Relaxed structures: Fd-3m Ge(111) on P63/mmc CaIn2P2(0001)

1 cell of Ge(111) on 1 of CaIn2P2(0001), with [01-1] along [11-20]; the film is strained by +0.9% and +0.9% in the plane and −0.4% along its normal. The learned potential PET-MAD placed the film on the substrate, for up to three pairs of terminations. DFT then relaxed up to 6 Å on each side of the interface, with the rest of the substrate held and the rest of the film rigid, and the same atoms of each slab alone.

The interface (Ca3Ge14HIn6P6), relaxed in r2SCAN+rVV10:
30
Lattice="4.0356 0 0 -2.0178 3.4949 0 0 0 61.44" pbc="T T F"
In 2.017 1.164 6.798
P 0.001 2.332 8.055
Ca 0.002 0.003 9.783
P 2.018 1.165 11.6
In 0 2.33 12.777
In 0 2.33 15.557
P 2.018 1.165 16.733
Ca 0 0 18.522
P 0 2.33 20.311
In 2.018 1.165 21.488
In 2.018 1.165 24.267
P 0 2.33 25.444
Ca 2.014 3.494 27.216
P 2.014 1.162 29.011
In -0.004 2.328 30.174
Ge -0.005 2.33 32.791
Ge 4.029 0 33.609
Ge 2.007 3.493 36.063
Ge 2.006 1.163 36.869
Ge 1.999 1.163 39.32
Ge -0.019 2.328 40.123
Ge -0.019 2.328 42.575
Ge 1.999 3.493 43.377
Ge 1.999 3.493 45.83
Ge 1.999 1.163 46.632
Ge 2.001 1.169 49.082
Ge -0.016 2.334 49.889
Ge -0.017 2.334 52.335
Ge 4.019 0.005 53.099
H 4.021 0.005 54.642

The strained slab of Fd-3m Ge(111) alone (Ge14H), relaxed in r2SCAN+rVV10:
15
Lattice="4.0356 0 0 -2.0178 3.4949 0 0 0 35.84" pbc="T T F"
Ge -0.009 2.325 7.072
Ge 2.005 3.492 7.788
Ge 4.011 0.002 10.279
Ge 1.99 1.168 11.074
Ge 1.999 1.163 13.541
Ge -0.019 2.328 14.344
Ge -0.019 2.328 16.796
Ge 1.999 3.493 17.599
Ge 1.999 3.493 20.051
Ge 1.999 1.163 20.854
Ge 2.001 1.169 23.303
Ge -0.016 2.334 24.111
Ge -0.017 2.334 26.557
Ge 4.019 0.005 27.321
H 4.021 0.005 28.863
